Relaxed surfaces of CdTe2 (Pa-3)

Miller indices refer to the conventional cell with roughly a = 7.2 Å. A slab's termination, or an adsorbate's site, needn't be the most stable one. Unless it was free, the lattice is the bulk crystal's, which may come from another functional.

A (100) slab (8 Cd and 16 Te atoms), relaxed in r2SCAN with the first 12 atoms held:
24
Lattice="7.2242 0 0 0 7.2242 0 0 0 26.8077" pbc="T T F"
Te 2.816 2.816 10.802
Te 0.796 6.429 10.802
Cd 3.612 0 11.598
Cd 0 3.612 11.598
Te 6.429 0.796 12.394
Te 4.408 4.408 12.394
Te 2.816 0.796 14.414
Te 0.796 4.408 14.414
Cd 0 0 15.21
Cd 3.612 3.612 15.21
Te 6.429 2.816 16.006
Te 4.408 6.429 16.006
Te 2.872 1.02 7.048
Te 0.74 4.632 7.048
Cd 0.281 0.196 8.142
Cd 3.331 3.808 8.142
Te 6.415 2.961 8.626
Te 4.422 6.573 8.626
Te 2.803 2.961 18.182
Te 0.81 6.573 18.182
Cd 3.893 0.196 18.666
Cd 6.943 3.808 18.666
Te 6.484 1.02 19.76
Te 4.353 4.632 19.76

A (201) slab (16 Cd and 32 Te atoms), relaxed in r2SCAN with the first 17 atoms held:
48
Lattice="7.2242 0 0 0 16.1539 0 0 0 27.1111" pbc="T T F"
Te 0.796 1.26 11.324
Te 4.408 14.894 11.844
Te 2.816 10.76 12.036
Cd 3.612 1.615 12.392
Cd 0 9.692 12.392
Te 4.408 8.625 12.748
Te 2.816 4.49 12.94
Te 6.429 1.971 13.46
Te 0.796 13.991 13.652
Cd 0 4.846 14.007
Cd 3.612 12.923 14.007
Te 6.429 11.856 14.363
Te 0.796 7.721 14.555
Te 4.408 5.202 15.075
Te 2.816 1.068 15.267
Cd 0 0 15.623
Cd 3.612 8.077 15.623
Te 0.887 1.206 7.129
Te 6.304 15.32 7.664
Te 0.834 11.269 7.944
Te 4.135 8.385 8.06
Cd 3.46 0.232 8.199
Cd 6.766 8.858 8.48
Te 2.958 4.484 8.616
Cd 0.443 3.205 9.263
Cd 3.492 10.852 9.26
Te 4.535 2.451 9.595
Te 2.803 14.073 9.735
Te 6.402 11.772 10.127
Cd 3.881 6.659 10.416
Cd 7.06 14.713 10.431
Te 0.915 7.526 10.517
Te 6.486 5.375 10.992
Te 4.494 15.125 15.832
Te 2.77 10.989 16.233
Te 6.429 8.521 16.681
Te 0.668 3.935 16.789
Cd 6.75 11.437 17.182
Cd 3.406 3.465 17.365
Te 0.775 13.863 17.919
Cd 0.069 6.241 18.241
Te 7.199 1.476 18.457
Te 4.212 11.675 18.489
Cd 3.712 14.693 18.539
Te 2.788 7.406 18.567
Te 4.565 5.38 19.239
Te 2.618 1.224 19.333
Te 6.417 15.059 19.828

A (210) slab (16 Cd and 32 Te atoms), relaxed in r2SCAN with the first 16 atoms held:
48
Lattice="7.2242 0 0 0 16.1539 0 0 0 27.1111" pbc="T T F"
Te 0.796 0.356 11.324
Te 2.816 8.433 11.324
Cd 3.612 0 12.392
Cd 0 8.077 12.392
Te 4.408 7.721 13.46
Te 6.429 15.798 13.46
Te 6.429 3.779 13.652
Te 4.408 11.856 13.652
Cd 3.612 4.846 14.007
Cd 0 12.923 14.007
Te 0.796 5.914 14.363
Te 2.816 13.991 14.363
Te 2.816 1.971 14.555
Te 0.796 10.048 14.555
Cd 0 1.615 15.623
Cd 3.612 9.692 15.623
Te 6.204 0.418 7.104
Te 4.632 8.495 7.104
Te 0.782 2.47 7.633
Te 2.831 10.547 7.633
Te 0.955 6.411 7.974
Te 2.657 14.488 7.974
Cd 3.285 1.079 8.11
Cd 0.327 9.156 8.11
Cd 3.714 6.711 9.195
Cd 7.122 14.788 9.195
Te 6.51 5.962 10.139
Te 4.327 14.039 10.139
Te 4.478 2.145 10.468
Cd 0.198 3.158 10.474
Te 6.358 10.222 10.468
Cd 3.414 11.235 10.474
Te 2.893 4.317 11.069
Te 0.719 12.394 11.069
Te 4.371 1.243 16.721
Te 6.465 9.32 16.721
Te 4.522 5.694 16.787
Te 6.314 13.771 16.787
Cd 0.34 6.425 17.163
Cd 3.272 14.502 17.163
Te 2.898 7.711 17.736
Te 0.714 15.788 17.736
Te 0.814 3.69 18.08
Te 2.798 11.767 18.08
Cd 3.888 3.5 18.515
Cd 6.948 11.577 18.515
Te 6.199 3.212 20.107
Te 4.638 11.289 20.107

A (302) slab (24 Cd and 48 Te atoms), relaxed in r2SCAN with the first 24 atoms held:
72
Lattice="7.2242 0 0 0 26.0473 0 0 0 25.6207" pbc="T T F"
Te 0.796 6.113 11.197
Te 2.816 19.136 11.197
Te 2.816 12.803 11.316
Te 0.796 25.827 11.316
Cd 3.612 5.009 11.418
Cd 0 18.033 11.418
Te 6.429 10.239 11.52
Te 4.408 23.263 11.52
Te 6.429 3.906 11.639
Te 4.408 16.929 11.639
Cd 3.612 0 12.42
Cd 0 13.024 12.42
Te 2.816 9.118 13.201
Te 0.796 22.142 13.201
Te 2.816 2.785 13.32
Te 0.796 15.808 13.32
Cd 0 8.015 13.422
Cd 3.612 21.038 13.422
Te 6.429 0.221 13.523
Te 4.408 13.244 13.523
Te 4.408 6.911 13.642
Te 6.429 19.935 13.642
Cd 0 3.005 14.423
Cd 3.612 16.029 14.423
Te 0.93 0.229 7.094
Te 2.682 13.253 7.094
Te 5.992 3.991 7.421
Te 2.655 6.536 7.423
Te 4.514 11.178 7.352
Te 4.844 17.015 7.421
Te 0.957 19.56 7.423
Te 6.322 24.202 7.352
Cd 0.1 12.115 8.046
Cd 3.512 25.139 8.046
Te 3.414 3.757 8.447
Te 0.198 16.781 8.447
Cd 7.025 6.43 8.565
Cd 3.811 19.454 8.565
Cd 6.98 1.751 9.316
Te 0.797 9.668 9.319
Cd 3.856 14.775 9.316
Te 2.816 22.692 9.319
Te 4.31 7.424 9.457
Te 6.526 20.447 9.457
Te 4.237 1.169 9.771
Te 6.599 14.193 9.771
Cd 3.768 10.324 10.046
Cd 7.068 23.348 10.046
Te 0.87 12.05 15.128
Te 2.742 25.073 15.128
Te 0.886 5.793 15.431
Te 2.726 18.817 15.431
Te 4.413 3.509 15.458
Te 6.36 9.956 15.547
Te 6.423 16.533 15.458
Te 4.476 22.98 15.547
Cd 3.527 10.942 15.777
Cd 0.085 23.966 15.777
Cd 3.827 6.724 16.412
Cd 7.009 19.748 16.412
Cd 3.823 1.075 16.792
Cd 7.014 14.098 16.792
Te 0.938 2.088 17.184
Te 2.674 15.111 17.184
Cd 0.54 8.432 17.433
Cd 3.072 21.456 17.433
Te 6.421 5.987 17.638
Te 4.415 19.011 17.638
Te 6.372 0.039 17.719
Te 4.464 13.063 17.719
Te 3.143 8.982 17.931
Te 0.469 22.006 17.931
